Relaxed structures from a DFT study of the aqueous equilibrium [TaO(OH)3(H2O)2] + C2H8O7P2 ⇌ [Ta(C2H6O7P2)(OH)3(H2O)] + 2 H2O; ligand, in any protonation state: 1-hydroxyethane-1,1-diphosphonate

They can include metastable forms and fragments. Learned potentials proposed many of the starting structures.

A dissolved species (2 C, 11 H, 11 O, 2 P and 1 Ta atoms, singlet), relaxed in B3LYP-D4 in a continuum of water:
27
pbc="F F F"
Ta 0.377 1.431 -1.753
O 0.641 1.453 0.281
P 0.744 0.604 1.567
O 2.086 0.486 2.178
O -0.261 1.252 2.625
C -0.009 -1.036 1.145
C 0.143 -2.03 2.294
O -1.396 -0.828 0.811
P 0.759 -1.68 -0.405
O 0.494 -0.6 -1.476
O -0.105 -2.955 -0.811
O 2.168 -2.084 -0.202
H -0.353 -1.637 3.195
H 1.203 -2.2 2.525
H -0.323 -2.989 2.026
O 2.235 1.792 -2
O -0.002 1.026 -3.586
O -0.271 3.222 -1.808
O -1.733 0.944 -1.175
H -1.121 1.537 2.267
H -1.918 -0.721 1.624
H -1.027 -2.772 -1.065
H 2.868 1.983 -1.29
H -0.005 0.159 -4.018
H -1.107 3.657 -1.586
H -2.309 1.691 -0.944
H -1.779 0.298 -0.419

A dissolved species (2 C, 13 H, 12 O, 2 P and 1 Ta atoms, singlet), relaxed in B3LYP-D4 in a continuum of water:
30
pbc="F F F"
Ta -0.563 1.627 -1.207
O -0.791 1.049 0.724
P -0.49 0.064 1.879
O 0.205 0.629 3.055
O -1.894 -0.542 2.337
C 0.411 -1.353 1.092
C 1.026 -2.276 2.14
O -0.508 -2.057 0.236
P 1.67 -0.657 -0.059
O 0.88 0.021 -1.18
O 2.454 -1.896 -0.673
O 2.629 0.232 0.658
H 1.776 -1.743 2.739
H 0.243 -2.654 2.816
H 1.507 -3.132 1.645
O -0.601 3.575 -1.009
O 1.461 2.414 -0.534
O -0.126 1.602 -3.079
O -2.479 2.01 -1.395
O -1.663 -0.389 -1.583
H -2.508 -0.765 1.614
H -1.08 -2.633 0.771
H 1.925 -2.5 -1.224
H -1.475 3.965 -1.164
H 2.039 1.806 -0.008
H 1.407 3.265 -0.07
H 0.405 0.918 -3.512
H -3.028 1.221 -1.522
H -1.523 -0.701 -2.493
H -1.305 -1.101 -0.993

A dissolved species (2 C, 11 H, 11 O, 2 P and 1 Ta atoms, singlet), relaxed in B3LYP-D4 in a continuum of water:
27
pbc="F F F"
Ta 0.284 1.427 -1.779
O 0.602 1.448 0.247
P 0.746 0.606 1.532
O 2.099 0.529 2.126
O -0.264 1.227 2.602
C 0.036 -1.057 1.123
C 0.243 -2.046 2.268
O -1.363 -0.892 0.821
P 0.793 -1.675 -0.443
O 0.479 -0.602 -1.508
O -0.043 -2.973 -0.838
O 2.215 -2.04 -0.265
H -0.245 -1.669 3.179
H 1.312 -2.185 2.476
H -0.2 -3.018 2.008
O 2.141 1.743 -2.115
O -0.202 1.146 -3.58
O -0.35 3.231 -1.654
O -1.795 0.862 -1.156
H -1.129 1.503 2.249
H -1.867 -0.792 1.647
H -0.969 -2.812 -1.093
H 2.797 1.953 -1.432
H -0.538 0.521 -4.236
H -0.603 3.738 -0.869
H -2.377 1.602 -0.916
H -1.803 0.223 -0.393

A dissolved species (2 C, 11 H, 11 O, 2 P and 1 Ta atoms, singlet), relaxed in B3LYP-D4 in a continuum of water:
27
pbc="F F F"
Ta 0.366 1.393 -1.757
O 0.511 1.486 0.299
P 0.742 0.64 1.565
O 2.131 0.554 2.066
O -0.194 1.242 2.707
C 0.038 -1.026 1.188
C 0.212 -1.978 2.37
O -1.355 -0.794 0.905
P 0.834 -1.697 -0.343
O 0.67 -0.592 -1.414
O -0.102 -2.909 -0.795
O 2.209 -2.196 -0.12
H -0.271 -1.558 3.264
H 1.275 -2.145 2.585
H -0.256 -2.947 2.139
O 2.2 1.744 -2.106
O -0.169 1.073 -3.564
O -0.285 3.188 -1.654
O -1.744 0.759 -1.254
H -1.111 1.43 2.438
H -1.842 -1.634 0.956
H -0.983 -2.657 -1.125
H 2.705 2.566 -2.004
H -0.976 0.679 -3.925
H -0.458 3.719 -0.862
H -2.377 1.481 -1.108
H -1.771 0.178 -0.448

A dissolved species (2 C, 11 H, 11 O, 2 P and 1 Ta atoms, singlet), relaxed in B3LYP-D4 in a continuum of water:
27
pbc="F F F"
Ta -0.47 0.029 1.46
O -1.209 0.982 -0.238
P -0.439 0.909 -1.586
O -1.352 0.152 -2.643
O 0.003 2.208 -2.168
C 0.978 -0.19 -1.094
C 1.57 -1 -2.235
O 0.441 -0.994 -0.06
P 2.197 0.821 -0.143
O 1.31 1.045 1.127
O 2.396 2.22 -0.873
O 3.512 0.184 0.106
H 1.96 -0.332 -3.017
H 0.8 -1.649 -2.677
H 2.394 -1.626 -1.864
O -2.565 0.224 2.182
O -0.561 1.549 2.689
O 0.13 -1.23 2.764
O -1.818 -1.688 0.785
H -1.83 -0.626 -2.304
H 1.582 2.502 -1.371
H -3.308 -0.03 1.608
H -2.764 1.097 2.564
H 0.208 2.137 2.72
H 0.298 -2.178 2.649
H -2.164 -2.294 1.464
H -1.3 -2.223 0.157

A dissolved species (2 C, 13 H, 12 O, 2 P and 1 Ta atoms, singlet), relaxed in B3LYP-D4 in a continuum of water:
30
pbc="F F F"
Ta 2.488 -0.309 -0.386
O -3.174 0.429 2.248
P -1.923 -0.124 1.412
O -0.705 0.235 2.218
O -2.123 -1.569 1.024
C -1.94 0.861 -0.161
C -1.583 2.329 0.077
O -3.269 0.711 -0.677
P -0.797 0.102 -1.394
O 0.639 0.298 -0.831
O -1.083 -1.469 -1.335
O -0.991 0.642 -2.76
H -0.559 2.431 0.458
H -1.665 2.892 -0.866
H -2.279 2.766 0.808
O 3.893 -1.461 0.172
O 1.544 -2.253 -0.944
O 3.098 -0.025 -2.167
O 3.14 1.335 0.328
O 1.544 -0.702 1.518
H -3.374 1.285 -1.453
H 1.738 -3.041 -0.41
H -1.514 -1.721 -0.445
H -4.042 0.178 1.886
H 2.075 -0.92 2.3
H 0.639 -0.316 1.816
H 3.029 1.642 1.241
H 3.972 -2.413 0.332
H 2.648 0.428 -2.896
H 0.573 -2.238 -1.113

A dissolved species (2 C, 11 H, 11 O, 2 P and 1 Ta atoms, singlet), relaxed in B3LYP-D4 in a continuum of water:
27
pbc="F F F"
Ta -0.812 -1.544 1.329
O 1.051 -0.915 0.729
P 1.864 0.22 0.066
O 2.474 1.124 1.231
O 2.936 -0.22 -0.855
C 0.589 1.294 -0.751
C 1.208 2.571 -1.32
O -0.059 0.527 -1.777
P -0.683 1.685 0.526
O -1.38 0.346 0.866
O -0.029 2.388 1.659
O -1.777 2.616 -0.143
H 1.968 2.307 -2.07
H 0.43 3.18 -1.802
H 1.688 3.165 -0.532
O -0.858 -1.95 -0.995
O 0.094 -3.519 1.218
O -2.617 -2.239 1.273
O -0.612 -1.469 3.072
H 0.502 0.52 -2.571
H 1.779 1.628 1.716
H 0.096 -4.005 0.375
H -1.695 -2.232 -1.394
H -0.08 -4.16 1.93
H -2.36 2.186 -0.797
H -3.113 -2.403 0.456
H -0.604 -1.102 -1.439

A dissolved species (2 C, 13 H, 12 O, 2 P and 1 Ta atoms, singlet), relaxed in B3LYP-D4 in a continuum of water:
30
pbc="F F F"
Ta 0.663 2.443 -0.117
O 2.144 -1.21 -0.048
P 1.155 -2.329 0.454
O 1.576 -2.898 1.746
O 1.128 -3.465 -0.659
C -0.562 -1.649 0.477
C -1.526 -2.756 0.921
O -0.843 -1.248 -0.877
P -0.736 -0.175 1.593
O 0.318 0.867 1.147
O -0.681 -0.569 3.02
O -2.142 0.427 1.176
H -1.292 -3.101 1.936
H -1.465 -3.607 0.228
H -2.556 -2.369 0.911
O 2.56 2.198 -0.033
O 0.565 3.78 1.242
O 0.749 3.558 -1.694
O -1.293 2.208 -0.483
O 0.854 0.664 -1.575
H 1.814 -0.528 -0.688
H 0.934 -3.169 -1.568
H -1.799 -1.108 -0.978
H -2.012 1.142 0.466
H 3.212 1.582 -0.395
H -0.225 4.285 1.49
H 0.013 3.756 -2.291
H -1.697 2.365 -1.348
H 0.075 0.048 -1.553
H 1.069 0.857 -2.502

A dissolved species (2 C, 11 H, 11 O, 2 P and 1 Ta atoms, singlet), relaxed in B3LYP-D4 in a continuum of water:
27
pbc="F F F"
Ta -1.364 1.661 1.354
O -0.387 -0.174 1.706
P -0.094 -1.499 1.002
O 1.009 -2.276 1.833
O -1.248 -2.394 0.717
C 0.664 -1.041 -0.626
C 1.181 -2.261 -1.387
O 1.698 -0.093 -0.37
P -0.71 -0.197 -1.51
O -1.172 0.979 -0.702
O -0.263 0.33 -2.912
O -1.82 -1.275 -1.78
H 0.381 -2.992 -1.559
H 1.589 -1.947 -2.36
H 1.981 -2.739 -0.804
O -1.696 3.43 0.595
O -3.034 1.13 1.557
O -0.989 2.181 3.195
O 0.924 2.165 0.95
H 2.256 0.01 -1.16
H 1.711 -1.726 2.227
H -0.038 -0.336 -3.59
H -0.974 4.006 0.303
H -0.108 2.52 3.418
H -1.954 -1.865 -0.993
H 1.335 1.425 0.44
H 1.122 2.977 0.456

A dissolved species with 12 outer waters (2 C, 35 H, 23 O, 2 P and 1 Ta atoms, singlet), relaxed in B3LYP-D4 in a continuum of water:
63
pbc="F F F"
Ta 1.687 -0.084 -1.871
O 1.713 0.061 0.219
P 1.867 -0.799 1.484
O 3.269 -0.968 1.965
O 0.993 -0.154 2.633
C 1.061 -2.421 1.104
C 1.134 -3.363 2.306
O -0.293 -2.082 0.772
P 1.823 -3.189 -0.4
O 1.775 -2.09 -1.485
O 0.801 -4.303 -0.864
O 3.167 -3.77 -0.136
H 0.615 -2.913 3.164
H 2.178 -3.558 2.585
H 0.652 -4.323 2.069
O 3.58 -0.025 -1.995
O 1.22 -0.287 -3.696
O 1.266 1.792 -1.831
O -0.467 -0.534 -1.388
H -0.002 -0.033 2.481
H -0.88 -2.885 0.792
H 0.047 -3.95 -1.438
H 4.158 -0.566 -1.376
H 0.37 -0.012 -4.148
H 1.117 2.322 -1.001
H -0.965 0.275 -1.08
H -0.506 -1.137 -0.592
O -1.037 0.63 -4.776
H -1.78 0.018 -4.659
H -1.21 1.369 -4.143
O 0.516 3.183 0.266
H 0.673 3.164 1.244
H 0.027 4 0.028
O -1.961 2.833 3.282
H -2.453 3.109 4.07
H -2.419 3.243 2.508
O 4.917 -1.514 -0.219
H 4.472 -1.206 0.604
H 4.506 -2.396 -0.341
O -1.652 1.497 -0.114
H -0.85 2.057 0.03
H -1.716 0.968 0.715
O 0.819 2.829 2.949
H 1.041 1.879 2.943
H -0.138 2.857 3.172
O -1.557 0.31 2.379
H -2.157 -0.377 2.705
H -1.787 1.147 2.857
O -1.047 -3.271 -2.435
H -1.955 -3.483 -2.167
H -0.97 -2.306 -2.312
O -1.193 2.643 -2.846
H -0.29 2.382 -2.549
H -1.767 2.244 -2.17
O -3.016 3.696 0.865
H -2.729 2.857 0.431
H -3.98 3.73 0.762
O -1.243 5.002 -0.931
H -1.967 4.695 -0.344
H -1.258 4.369 -1.675
O -1.964 -4.187 0.857
H -1.505 -4.931 0.435
H -2.751 -4.044 0.307

A dissolved species with 12 outer waters (2 C, 35 H, 23 O, 2 P and 1 Ta atoms, singlet), relaxed in B3LYP-D4 in a continuum of water:
63
pbc="F F F"
Ta 0.347 0.979 -1.451
O 0.578 0.818 0.615
P 0.877 -0.164 1.754
O 2.304 -0.15 2.21
O -0.119 0.171 2.933
C 0.372 -1.837 1.141
C 0.697 -2.939 2.15
O -1.033 -1.798 0.842
P 1.237 -2.142 -0.469
O 0.743 -1.008 -1.413
O 0.688 -3.488 -1.032
O 2.711 -2.175 -0.269
H 0.206 -2.732 3.112
H 1.778 -3.011 2.318
H 0.331 -3.904 1.771
O 2.123 1.597 -1.563
O -0.05 0.875 -3.312
O -0.528 2.695 -1.126
O -1.67 0.138 -0.936
H -0.655 1.032 2.814
H -1.565 -1.74 1.685
H -0.111 -3.475 -1.721
H 2.805 1.522 -0.825
H -0.324 1.597 -3.96
H -1.435 2.745 -0.746
H -2.275 0.798 -0.508
H -1.571 -0.606 -0.287
O 3.854 1.247 0.401
H 4.131 2.072 0.827
H 3.349 0.754 1.094
O -2.865 2.221 0.236
H -2.53 2.292 1.161
H -3.777 2.547 0.233
O -1.224 -3.549 -2.64
H -1.989 -3.435 -2.025
H -1.223 -2.758 -3.24
O -2.969 -3.292 -0.566
H -2.259 -2.85 -0.054
H -3.666 -2.623 -0.649
O -0.692 2.818 -4.951
H -0.607 3.588 -4.332
H -1.629 2.79 -5.2
O -1.141 -1.448 -4.358
H -0.754 -0.627 -3.971
H -2.022 -1.187 -4.664
O 3.7 -1.785 3.874
H 4.427 -1.253 4.229
H 3.169 -1.158 3.325
O 0.375 3.9 1.284
H 0.177 4.847 1.234
H 0.189 3.552 0.385
O -2.392 -1.59 3.147
H -3.226 -1.103 3.055
H -1.75 -0.931 3.469
O -1.43 2.371 2.577
H -1.767 2.775 3.391
H -0.768 3.013 2.196
O -0.272 4.692 -3.02
H -0.363 4.042 -2.284
H -0.975 5.343 -2.872
O 4.426 -3.314 1.601
H 4.231 -2.823 2.428
H 3.799 -2.934 0.947
